Relaxed structures from a DFT study of Ti substituting for Al at the Σ5 (310)[001] symmetric tilt grain boundary in CsCl-type RhAl

They can include metastable forms and reference structures, such as a clean host or a free molecule. Learned potentials proposed many of the starting structures, and made any amorphous part.

A periodic cell (Al77Rh78Ti), relaxed in r2SCAN with the first 24 atoms held:
156
Lattice="8.9356 0 0 0 9.419 0 0 0 25.4271" pbc="T T T"
Rh 0 4.357 0
Rh 2.979 4.357 0
Rh 5.957 4.357 0
Al 1.489 8.92 0
Al 4.468 8.92 0
Al 7.446 8.92 0
Rh 0 1.324 1.293
Rh 2.979 1.324 1.293
Rh 5.957 1.324 1.293
Al 1.489 6.071 1.302
Al 4.468 6.071 1.302
Al 7.446 6.071 1.302
Al 1.489 3.238 1.938
Al 4.468 3.238 1.938
Al 7.446 3.238 1.938
Al 1.489 3.238 23.49
Al 4.468 3.238 23.49
Al 7.446 3.238 23.49
Rh 0 1.324 24.134
Rh 2.979 1.324 24.134
Rh 5.957 1.324 24.134
Al 1.489 6.071 24.125
Al 4.468 6.071 24.125
Al 7.446 6.071 24.125
Rh 0 7.962 2.076
Rh 2.978 7.962 2.076
Rh 5.957 7.962 2.077
Al 1.489 0.447 3.055
Al 4.468 0.446 3.055
Al 7.446 0.446 3.055
Rh 2.978 5.104 3.055
Rh 5.957 5.105 3.057
Rh 8.935 5.104 3.056
Rh 0 2.351 4.02
Rh 2.978 2.351 4.019
Rh 5.957 2.353 4.017
Al 1.489 7.058 3.966
Al 4.468 7.059 3.967
Al 7.446 7.059 3.967
Al 1.489 4.204 4.944
Al 4.466 4.204 4.945
Al 7.447 4.204 4.945
Rh 0 8.934 4.953
Rh 2.978 8.934 4.953
Rh 5.957 8.935 4.953
Al 1.489 1.417 5.872
Al 4.467 1.417 5.869
Al 7.446 1.417 5.869
Rh 0 6.111 5.855
Rh 2.978 6.111 5.855
Rh 5.957 6.112 5.856
Rh 0.001 3.303 6.849
Rh 2.977 3.303 6.849
Rh 5.956 3.303 6.845
Al 1.489 7.996 6.837
Al 4.466 7.996 6.835
Al 7.447 7.996 6.835
Rh 2.979 0.482 7.755
Rh 5.956 0.479 7.75
Rh 8.934 0.482 7.754
Al 1.489 5.212 7.761
Al 4.467 5.21 7.759
Al 7.446 5.21 7.759
Al 1.489 2.356 8.742
Al 4.471 2.359 8.732
Al 7.441 2.359 8.732
Rh 2.979 7.062 8.69
Rh 5.956 7.06 8.689
Rh 8.933 7.062 8.69
Rh 0 4.308 9.65
Rh 2.978 4.308 9.65
Rh 5.956 4.304 9.648
Al 4.474 8.971 9.647
Al 7.439 8.971 9.646
Al 1.488 8.971 9.65
Rh 2.981 1.453 10.63
Rh 5.956 1.454 10.625
Rh 8.932 1.454 10.628
Al 1.488 6.174 10.777
Al 4.479 6.158 10.772
Al 7.434 6.158 10.772
Al 1.488 3.35 11.416
Al 4.463 3.342 11.411
Al 7.449 3.342 11.411
Rh 2.985 8.09 11.407
Rh 5.956 8.082 11.412
Rh 8.927 8.091 11.407
Ti 1.491 0.419 12.714
Al 4.481 0.493 12.715
Al 7.435 0.494 12.715
Rh 5.957 5.033 12.717
Rh 2.985 5.081 12.717
Rh 8.93 5.081 12.717
Al 1.491 3.35 14.016
Al 4.466 3.342 14.021
Al 7.452 3.342 14.02
Rh 2.989 8.089 14.019
Rh 5.96 8.081 14.015
Rh 8.93 8.09 14.019
Al 1.49 6.175 14.655
Al 4.482 6.159 14.659
Al 7.436 6.159 14.659
Rh -0.001 1.453 14.801
Rh 2.984 1.453 14.8
Rh 5.96 1.453 14.804
Rh 0.002 4.307 15.78
Rh 2.98 4.307 15.78
Rh 5.958 4.303 15.782
Al 1.491 8.97 15.777
Al 4.476 8.969 15.781
Al 7.442 8.969 15.781
Al 1.491 2.356 16.688
Al 4.473 2.358 16.698
Al 7.444 2.358 16.698
Rh 0 7.062 16.738
Rh 2.982 7.062 16.739
Rh 5.959 7.06 16.74
Rh 0 0.482 17.674
Rh 2.981 0.482 17.674
Rh 5.958 0.479 17.678
Al 1.49 5.212 17.667
Al 4.469 5.211 17.669
Al 7.448 5.211 17.669
Rh 0.003 3.303 18.579
Rh 2.979 3.303 18.579
Rh 5.958 3.303 18.583
Al 1.49 7.996 18.591
Al 4.468 7.996 18.593
Al 7.448 7.996 18.593
Al 1.49 1.416 19.557
Al 4.468 1.417 19.559
Al 7.447 1.417 19.559
Rh 0.001 6.111 19.573
Rh 2.978 6.111 19.573
Rh 5.957 6.112 19.572
Al 1.49 4.204 20.484
Al 4.468 4.204 20.483
Al 7.448 4.204 20.483
Rh 0.001 8.933 20.475
Rh 2.978 8.933 20.475
Rh 5.958 8.935 20.475
Rh 0 2.351 21.408
Rh 2.978 2.351 21.408
Rh 5.957 2.352 21.41
Al 1.489 7.057 21.462
Al 4.468 7.058 21.46
Al 7.447 7.058 21.461
Al 1.489 0.448 22.372
Al 4.468 0.447 22.372
Al 7.446 0.447 22.372
Rh 0 5.104 22.372
Rh 2.979 5.104 22.372
Rh 5.957 5.105 22.371
Rh 5.957 7.962 23.35
Rh 0 7.962 23.351
Rh 2.978 7.962 23.351

A periodic cell (Al77Rh78Ti), relaxed in r2SCAN with the first 24 atoms held:
156
Lattice="8.9356 0 0 0 9.419 0 0 0 25.4271" pbc="T T T"
Rh 0 4.357 0
Rh 2.979 4.357 0
Rh 5.957 4.357 0
Al 1.489 8.92 0
Al 4.468 8.92 0
Al 7.446 8.92 0
Rh 0 1.324 1.293
Rh 2.979 1.324 1.293
Rh 5.957 1.324 1.293
Al 1.489 6.071 1.302
Al 4.468 6.071 1.302
Al 7.446 6.071 1.302
Al 1.489 3.238 1.938
Al 4.468 3.238 1.938
Al 7.446 3.238 1.938
Al 1.489 3.238 23.49
Al 4.468 3.238 23.49
Al 7.446 3.238 23.49
Rh 0 1.324 24.134
Rh 2.979 1.324 24.134
Rh 5.957 1.324 24.134
Al 1.489 6.071 24.125
Al 4.468 6.071 24.125
Al 7.446 6.071 24.125
Rh 0.001 7.96 2.076
Rh 2.978 7.961 2.076
Rh 5.957 7.96 2.077
Al 1.489 0.443 3.054
Al 4.468 0.443 3.054
Al 7.446 0.443 3.054
Rh 0 5.101 3.057
Rh 2.978 5.101 3.057
Rh 5.957 5.102 3.056
Rh 0.001 2.348 4.02
Rh 2.977 2.348 4.02
Rh 5.957 2.348 4.015
Al 1.489 7.055 3.968
Al 4.466 7.055 3.966
Al 7.447 7.055 3.966
Al 1.489 4.2 4.947
Al 4.467 4.199 4.945
Al 7.446 4.199 4.945
Rh 0 8.93 4.952
Rh 2.978 8.93 4.952
Rh 5.957 8.929 4.952
Al 1.488 1.408 5.874
Al 4.469 1.412 5.865
Al 7.444 1.412 5.865
Rh 2.978 6.106 5.86
Rh 5.956 6.106 5.854
Rh 8.934 6.107 5.86
Rh 0 3.294 6.85
Rh 2.977 3.293 6.85
Rh 5.956 3.289 6.845
Al 1.489 7.994 6.844
Al 4.465 7.991 6.834
Al 7.448 7.991 6.835
Rh 2.985 0.477 7.755
Rh 5.956 0.472 7.751
Rh 8.927 0.477 7.755
Al 1.488 5.2 7.763
Al 4.471 5.191 7.752
Al 7.441 5.191 7.751
Al 1.488 2.344 8.749
Al 4.467 2.345 8.743
Al 7.446 2.345 8.743
Rh 2.985 7.047 8.699
Rh 5.956 7.048 8.681
Rh 8.928 7.047 8.7
Rh 5.957 4.296 9.641
Al 4.477 8.965 9.649
Al 7.435 8.964 9.649
Rh 2.981 4.297 9.651
Rh 8.932 4.297 9.652
Ti 1.488 8.935 9.747
Rh 5.956 1.454 10.639
Rh 2.989 1.454 10.661
Rh 8.922 1.454 10.661
Al 1.489 6.149 10.78
Al 4.483 6.15 10.761
Al 7.428 6.151 10.761
Al 1.488 3.346 11.418
Al 4.481 3.357 11.422
Al 7.432 3.357 11.422
Rh 3.01 8.055 11.447
Rh 5.955 8.082 11.411
Rh 8.902 8.056 11.448
Al 1.49 0.508 12.728
Al 4.479 0.509 12.732
Al 7.437 0.509 12.732
Rh 0 5.063 12.72
Rh 2.978 5.061 12.72
Rh 5.957 5.073 12.722
Al 1.491 3.357 14.027
Al 4.472 3.354 14.025
Al 7.446 3.355 14.025
Rh 0.015 8.107 14.02
Rh 2.969 8.107 14.019
Rh 5.96 8.101 14.007
Al 1.491 6.182 14.663
Al 4.467 6.188 14.654
Al 7.451 6.188 14.654
Rh 0.003 1.467 14.803
Rh 2.98 1.466 14.803
Rh 5.96 1.463 14.804
Rh 0.001 4.319 15.781
Rh 2.981 4.319 15.781
Rh 5.959 4.322 15.78
Al 1.491 8.983 15.791
Al 4.471 8.975 15.775
Al 7.448 8.975 15.776
Al 1.491 2.366 16.692
Al 4.47 2.365 16.691
Al 7.448 2.365 16.691
Rh 0.002 7.071 16.743
Rh 2.98 7.071 16.742
Rh 5.959 7.071 16.739
Rh 0 0.487 17.677
Rh 2.982 0.487 17.677
Rh 5.958 0.487 17.674
Al 1.491 5.218 17.67
Al 4.469 5.219 17.669
Al 7.448 5.219 17.67
Rh 0.001 3.309 18.579
Rh 2.98 3.309 18.579
Rh 5.958 3.309 18.578
Al 1.49 8.003 18.595
Al 4.469 8.003 18.593
Al 7.447 8.003 18.593
Al 1.49 1.422 19.558
Al 4.469 1.423 19.558
Al 7.446 1.423 19.558
Rh 0 6.117 19.574
Rh 2.979 6.117 19.574
Rh 5.958 6.118 19.573
Al 1.49 4.208 20.482
Al 4.468 4.208 20.482
Al 7.447 4.208 20.482
Rh 0 8.938 20.477
Rh 2.979 8.938 20.477
Rh 5.958 8.939 20.475
Rh 0 2.355 21.409
Rh 2.978 2.355 21.409
Rh 5.957 2.356 21.409
Al 1.49 7.062 21.462
Al 4.468 7.062 21.461
Al 7.446 7.062 21.461
Al 1.489 0.449 22.372
Al 4.468 0.449 22.372
Al 7.446 0.45 22.372
Rh 0 5.106 22.372
Rh 2.979 5.106 22.372
Rh 5.957 5.106 22.371
Rh 2.978 7.963 23.352
Rh 5.957 7.963 23.35
Rh 8.935 7.963 23.352

A periodic cell (Al77Rh78Ti), relaxed in r2SCAN with the first 24 atoms held:
156
Lattice="8.9356 0 0 0 9.419 0 0 0 25.4271" pbc="T T T"
Rh 0 4.357 0
Rh 2.979 4.357 0
Rh 5.957 4.357 0
Al 1.489 8.92 0
Al 4.468 8.92 0
Al 7.446 8.92 0
Rh 0 1.324 1.293
Rh 2.979 1.324 1.293
Rh 5.957 1.324 1.293
Al 1.489 6.071 1.302
Al 4.468 6.071 1.302
Al 7.446 6.071 1.302
Al 1.489 3.238 1.938
Al 4.468 3.238 1.938
Al 7.446 3.238 1.938
Al 1.489 3.238 23.49
Al 4.468 3.238 23.49
Al 7.446 3.238 23.49
Rh 0 1.324 24.134
Rh 2.979 1.324 24.134
Rh 5.957 1.324 24.134
Al 1.489 6.071 24.125
Al 4.468 6.071 24.125
Al 7.446 6.071 24.125
Rh 0 7.962 2.076
Rh 2.978 7.962 2.077
Rh 5.957 7.962 2.075
Al 1.489 0.447 3.054
Al 4.467 0.447 3.054
Al 7.447 0.447 3.054
Rh 0 5.104 3.057
Rh 2.978 5.104 3.056
Rh 5.957 5.105 3.057
Rh 0 2.353 4.019
Rh 2.978 2.353 4.019
Rh 5.957 2.354 4.018
Al 1.489 7.058 3.968
Al 4.467 7.058 3.966
Al 7.447 7.059 3.966
Al 1.489 4.206 4.949
Al 4.466 4.204 4.946
Al 7.447 4.204 4.947
Rh 5.957 8.937 4.948
Rh 0.001 8.936 4.952
Rh 2.977 8.936 4.952
Al 1.488 1.419 5.87
Al 4.468 1.42 5.868
Al 7.445 1.42 5.868
Rh 2.979 6.113 5.859
Rh 5.956 6.11 5.856
Rh 8.934 6.113 5.86
Al 1.488 7.997 6.836
Al 4.473 8.001 6.824
Al 7.44 8.002 6.824
Rh 2.978 3.302 6.852
Rh 5.956 3.303 6.85
Rh 8.935 3.302 6.852
Rh 2.979 0.481 7.751
Rh 5.956 0.481 7.751
Rh 8.933 0.481 7.751
Al 1.488 5.214 7.774
Al 4.466 5.208 7.763
Al 7.446 5.208 7.764
Al 1.488 2.358 8.743
Al 4.471 2.351 8.742
Al 7.441 2.35 8.742
Rh 2.987 7.07 8.692
Rh 5.956 7.063 8.682
Rh 8.925 7.07 8.693
Al 1.488 8.979 9.64
Al 4.476 8.972 9.648
Al 7.436 8.971 9.648
Rh 2.984 4.303 9.655
Rh 5.956 4.303 9.654
Rh 8.928 4.302 9.655
Rh 2.978 1.447 10.634
Rh 5.955 1.45 10.641
Rh 8.933 1.446 10.634
Ti 1.489 6.231 10.791
Al 4.478 6.166 10.781
Al 7.434 6.165 10.78
Al 1.488 3.334 11.417
Al 4.466 3.341 11.419
Al 7.445 3.34 11.42
Rh 2.98 8.098 11.427
Rh 5.956 8.089 11.417
Rh 8.931 8.097 11.429
Al 1.49 0.507 12.728
Al 4.484 0.511 12.735
Al 7.431 0.511 12.734
Rh 0.002 5.049 12.74
Rh 2.975 5.048 12.74
Rh 5.957 5.045 12.735
Al 1.491 3.339 14.026
Al 4.476 3.333 14.029
Al 7.442 3.333 14.03
Rh 2.986 8.09 14.004
Rh 5.959 8.086 14.014
Rh 8.932 8.09 14.005
Al 1.49 6.174 14.651
Al 4.469 6.173 14.665
Al 7.448 6.173 14.665
Rh 0.002 1.448 14.804
Rh 2.982 1.448 14.804
Rh 5.96 1.446 14.811
Rh 2.982 4.304 15.782
Rh 5.958 4.308 15.784
Rh 8.934 4.304 15.782
Al 1.491 8.96 15.77
Al 4.469 8.96 15.778
Al 7.449 8.961 15.778
Al 1.491 2.354 16.692
Al 4.468 2.353 16.695
Al 7.449 2.354 16.696
Rh 0.003 7.06 16.739
Rh 2.979 7.059 16.739
Rh 5.959 7.059 16.744
Rh 0.003 0.476 17.674
Rh 2.978 0.475 17.674
Rh 5.958 0.476 17.676
Al 1.49 5.207 17.669
Al 4.468 5.208 17.671
Al 7.449 5.208 17.671
Rh 0.002 3.299 18.58
Rh 2.979 3.299 18.58
Rh 5.958 3.3 18.58
Al 1.49 7.994 18.593
Al 4.468 7.994 18.594
Al 7.449 7.994 18.594
Al 1.49 1.414 19.558
Al 4.468 1.414 19.558
Al 7.447 1.414 19.558
Rh 0.001 6.11 19.573
Rh 2.978 6.11 19.573
Rh 5.957 6.109 19.574
Al 1.49 4.201 20.483
Al 4.468 4.201 20.483
Al 7.447 4.202 20.483
Rh 0.001 8.932 20.476
Rh 2.979 8.932 20.476
Rh 5.957 8.932 20.476
Rh 0 2.35 21.408
Rh 2.978 2.35 21.408
Rh 5.957 2.351 21.408
Al 1.489 7.057 21.461
Al 4.468 7.058 21.461
Al 7.447 7.058 21.461
Al 1.489 0.447 22.372
Al 4.468 0.447 22.372
Al 7.447 0.447 22.372
Rh 0 5.104 22.372
Rh 2.978 5.103 22.372
Rh 5.957 5.103 22.372
Rh 2.978 7.961 23.351
Rh 5.956 7.962 23.351
Rh 8.935 7.962 23.351

A periodic cell (Al77Rh78Ti), relaxed in r2SCAN with the first 24 atoms held:
156
Lattice="8.9356 0 0 0 9.419 0 0 0 25.4271" pbc="T T T"
Rh 0 4.357 0
Rh 2.979 4.357 0
Rh 5.957 4.357 0
Al 1.489 8.92 0
Al 4.468 8.92 0
Al 7.446 8.92 0
Rh 0 1.324 1.293
Rh 2.979 1.324 1.293
Rh 5.957 1.324 1.293
Al 1.489 6.071 1.302
Al 4.468 6.071 1.302
Al 7.446 6.071 1.302
Al 1.489 3.238 1.938
Al 4.468 3.238 1.938
Al 7.446 3.238 1.938
Al 1.489 3.238 23.49
Al 4.468 3.238 23.49
Al 7.446 3.238 23.49
Rh 0 1.324 24.134
Rh 2.979 1.324 24.134
Rh 5.957 1.324 24.134
Al 1.489 6.071 24.125
Al 4.468 6.071 24.125
Al 7.446 6.071 24.125
Rh 0 7.958 2.077
Rh 2.978 7.958 2.077
Rh 5.957 7.958 2.077
Al 1.489 0.44 3.053
Al 4.468 0.439 3.054
Al 7.446 0.44 3.054
Rh -0.001 5.096 3.056
Rh 2.978 5.096 3.056
Rh 5.957 5.096 3.055
Rh 0 2.34 4.02
Rh 2.978 2.34 4.02
Rh 5.957 2.341 4.02
Al 1.489 7.047 3.966
Al 4.468 7.048 3.967
Al 7.446 7.048 3.967
Al 1.489 4.188 4.946
Al 4.467 4.189 4.945
Al 7.447 4.189 4.945
Rh 0 8.92 4.952
Rh 2.978 8.919 4.951
Rh 5.957 8.921 4.952
Al 1.489 1.397 5.872
Al 4.466 1.399 5.87
Al 7.447 1.399 5.87
Rh 0 6.093 5.856
Rh 2.977 6.093 5.856
Rh 5.957 6.092 5.854
Al 1.489 7.976 6.833
Al 4.468 7.975 6.832
Al 7.445 7.975 6.832
Rh 2.978 3.281 6.851
Rh 5.956 3.282 6.85
Rh 8.934 3.281 6.851
Rh 2.981 0.45 7.756
Rh 5.956 0.457 7.753
Rh 8.931 0.451 7.756
Al 1.488 5.182 7.763
Al 4.464 5.184 7.759
Al 7.449 5.184 7.76
Al 1.488 2.325 8.731
Al 4.468 2.334 8.737
Al 7.444 2.334 8.738
Rh 0 7.032 8.687
Rh 2.977 7.031 8.687
Rh 5.956 7.031 8.683
Al 1.488 8.93 9.649
Al 4.48 8.925 9.643
Al 7.432 8.925 9.643
Rh 0.016 4.271 9.666
Rh 2.961 4.271 9.666
Rh 5.956 4.286 9.651
Rh 2.987 1.41 10.624
Rh 5.955 1.43 10.625
Rh 8.924 1.409 10.625
Al 1.488 6.148 10.775
Al 4.464 6.151 10.764
Al 7.449 6.151 10.763
Al 4.474 3.33 11.418
Al 7.437 3.33 11.418
Rh 2.983 8.066 11.414
Rh 5.955 8.066 11.419
Rh 8.928 8.065 11.415
Ti 1.488 3.213 11.541
Al 1.49 0.445 12.71
Al 4.469 0.49 12.706
Al 7.446 0.49 12.707
Rh 2.982 5.09 12.725
Rh 5.957 5.073 12.711
Rh 8.932 5.091 12.724
Al 4.464 3.387 14.022
Al 7.455 3.387 14.022
Rh 2.989 8.111 14.012
Rh 5.96 8.11 14.007
Rh 8.932 8.111 14.011
Al 1.491 3.432 14.114
Al 1.491 6.21 14.661
Al 4.477 6.201 14.668
Al 7.442 6.201 14.669
Rh 0.012 1.494 14.773
Rh 2.972 1.494 14.773
Rh 5.96 1.485 14.771
Rh 2.994 4.348 15.809
Rh 5.959 4.334 15.783
Rh 8.924 4.348 15.81
Al 1.492 8.994 15.766
Al 4.472 9.003 15.767
Al 7.448 9.003 15.766
Al 1.491 2.382 16.697
Al 4.471 2.376 16.679
Al 7.447 2.376 16.679
Rh 0.001 7.093 16.744
Rh 2.982 7.093 16.744
Rh 5.959 7.092 16.74
Rh 0.003 0.506 17.663
Rh 2.979 0.505 17.663
Rh 5.959 0.504 17.668
Al 1.491 5.24 17.682
Al 4.477 5.239 17.681
Al 7.441 5.239 17.681
Rh 0 3.321 18.582
Rh 2.982 3.321 18.582
Rh 5.959 3.321 18.578
Al 1.491 8.02 18.591
Al 4.469 8.02 18.591
Al 7.448 8.021 18.591
Al 1.49 1.436 19.555
Al 4.468 1.434 19.553
Al 7.448 1.434 19.554
Rh 0 6.131 19.577
Rh 2.98 6.131 19.577
Rh 5.958 6.132 19.577
Al 1.49 4.217 20.482
Al 4.469 4.216 20.483
Al 7.446 4.217 20.483
Rh 5.958 8.949 20.474
Rh 0.001 8.95 20.472
Rh 2.979 8.95 20.471
Rh 0 2.362 21.409
Rh 2.979 2.362 21.409
Rh 5.957 2.361 21.407
Al 1.49 7.071 21.462
Al 4.468 7.071 21.463
Al 7.447 7.071 21.463
Al 1.49 0.455 22.37
Al 4.468 0.455 22.37
Al 7.447 0.455 22.37
Rh 0 5.112 22.372
Rh 2.979 5.112 22.372
Rh 5.957 5.111 22.372
Rh -0.001 7.966 23.352
Rh 2.978 7.966 23.352
Rh 5.957 7.967 23.352

A slab (Al77Rh78Ti), relaxed in r2SCAN with the first 24 atoms held:
156
Lattice="8.9356 0 0 0 9.419 0 0 0 38.47" pbc="T T F"
Al 1.491 3.22 15.878
Al 4.47 3.22 15.878
Al 7.448 3.22 15.878
Rh 0.002 1.298 16.538
Rh 2.98 1.298 16.538
Rh 5.959 1.298 16.538
Al 1.491 6.065 16.52
Al 4.47 6.065 16.52
Al 7.448 6.065 16.52
Rh 0.002 4.334 17.822
Rh 2.98 4.334 17.822
Rh 5.959 4.334 17.822
Al 1.491 8.882 17.813
Al 4.47 8.882 17.813
Al 7.448 8.882 17.813
Rh 0.002 1.294 19.109
Rh 2.98 1.294 19.109
Rh 5.959 1.294 19.109
Al 1.491 6.041 19.126
Al 4.47 6.041 19.126
Al 7.448 6.041 19.126
Al 1.491 3.213 19.758
Al 4.47 3.213 19.758
Al 7.448 3.213 19.758
Al 1.492 3.224 6.409
Al 4.506 3.19 6.481
Al 7.412 3.191 6.481
Rh -0.001 1.383 7.288
Rh 2.983 1.383 7.289
Rh 5.959 1.369 7.341
Al 1.491 8.894 8.097
Al 4.472 8.882 8.102
Al 7.445 8.882 8.102
Rh 5.96 4.233 8.2
Rh 2.986 4.267 8.153
Rh 8.934 4.267 8.152
Ti 1.491 2.394 9.037
Al 4.471 2.375 9.114
Al 7.447 2.374 9.114
Rh 0.005 7.112 9.133
Rh 2.977 7.112 9.133
Rh 5.958 7.102 9.122
Al 1.491 5.228 9.981
Al 4.468 5.228 9.982
Al 7.45 5.228 9.981
Rh 2.987 0.477 10.076
Rh 5.959 0.479 10.085
Rh 8.931 0.477 10.076
Al 1.491 7.982 10.946
Al 4.479 7.971 10.943
Al 7.439 7.971 10.943
Rh 2.986 3.319 11.012
Rh 5.959 3.312 11.009
Rh 8.932 3.32 11.012
Al 1.491 1.416 11.928
Al 4.47 1.414 11.935
Al 7.447 1.413 11.935
Rh 0.001 6.095 11.977
Rh 2.981 6.095 11.977
Rh 5.959 6.093 11.978
Al 1.491 4.204 12.876
Al 4.475 4.205 12.881
Al 7.442 4.205 12.881
Rh 0.001 8.923 12.856
Rh 2.981 8.923 12.855
Rh 5.959 8.924 12.859
Rh 0.001 2.342 13.817
Rh 2.98 2.342 13.818
Rh 5.959 2.341 13.819
Al 1.491 7.049 13.833
Al 4.47 7.049 13.834
Al 7.447 7.049 13.834
Al 1.491 0.436 14.749
Al 4.469 0.436 14.751
Al 7.448 0.436 14.751
Rh 0.002 5.091 14.782
Rh 2.98 5.091 14.783
Rh 5.959 5.09 14.787
Rh 0.002 7.951 15.735
Rh 2.98 7.951 15.735
Rh 5.959 7.951 15.735
Rh 0.001 7.935 19.904
Rh 2.979 7.935 19.903
Rh 5.958 7.935 19.904
Al 1.491 0.422 20.874
Al 4.469 0.422 20.874
Al 7.448 0.422 20.874
Rh 0.001 5.08 20.887
Rh 2.98 5.08 20.886
Rh 5.959 5.08 20.887
Rh 0.001 2.323 21.838
Rh 2.98 2.323 21.838
Rh 5.958 2.323 21.837
Al 1.491 7.028 21.795
Al 4.47 7.028 21.795
Al 7.448 7.028 21.795
Al 1.491 4.175 22.772
Al 4.47 4.175 22.772
Al 7.448 4.175 22.772
Rh 0.002 8.91 22.781
Rh 2.98 8.91 22.781
Rh 5.959 8.91 22.781
Al 1.491 1.391 23.69
Al 4.47 1.391 23.691
Al 7.448 1.391 23.691
Rh 0.002 6.086 23.698
Rh 2.981 6.086 23.698
Rh 5.959 6.086 23.699
Al 1.491 7.978 24.649
Al 4.47 7.978 24.649
Al 7.448 7.978 24.649
Rh 0.002 3.263 24.662
Rh 2.981 3.263 24.662
Rh 5.959 3.263 24.662
Rh 0.002 0.46 25.596
Rh 2.98 0.46 25.596
Rh 5.959 0.46 25.596
Al 1.491 5.153 25.598
Al 4.47 5.153 25.598
Al 7.448 5.153 25.598
Rh 5.959 7.05 26.519
Rh 0.002 7.05 26.519
Rh 2.98 7.05 26.519
Al 1.491 2.331 26.576
Al 4.47 2.331 26.576
Al 7.448 2.331 26.576
Rh 0.002 4.205 27.452
Rh 2.981 4.205 27.452
Rh 5.959 4.205 27.452
Al 1.491 8.97 27.481
Al 4.47 8.97 27.481
Al 7.448 8.97 27.481
Al 1.491 6.105 28.411
Al 4.47 6.105 28.41
Al 7.448 6.105 28.41
Rh 0.003 1.449 28.512
Rh 2.981 1.449 28.512
Rh 5.96 1.449 28.512
Rh 0.002 8.02 29.275
Rh 2.981 8.02 29.275
Rh 5.959 8.02 29.274
Al 1.491 3.33 29.485
Al 4.47 3.33 29.484
Al 7.448 3.33 29.484
Rh 0.002 5.224 30.193
Rh 2.98 5.224 30.193
Rh 5.958 5.224 30.193
Al 1.491 0.413 30.344
Al 4.47 0.413 30.344
Al 7.449 0.413 30.344
Al 1.491 6.963 31.217
Al 4.47 6.963 31.217
Al 7.448 6.963 31.217
Rh 0.002 8.768 31.982
Rh 2.981 8.768 31.982
Rh 5.959 8.768 31.982
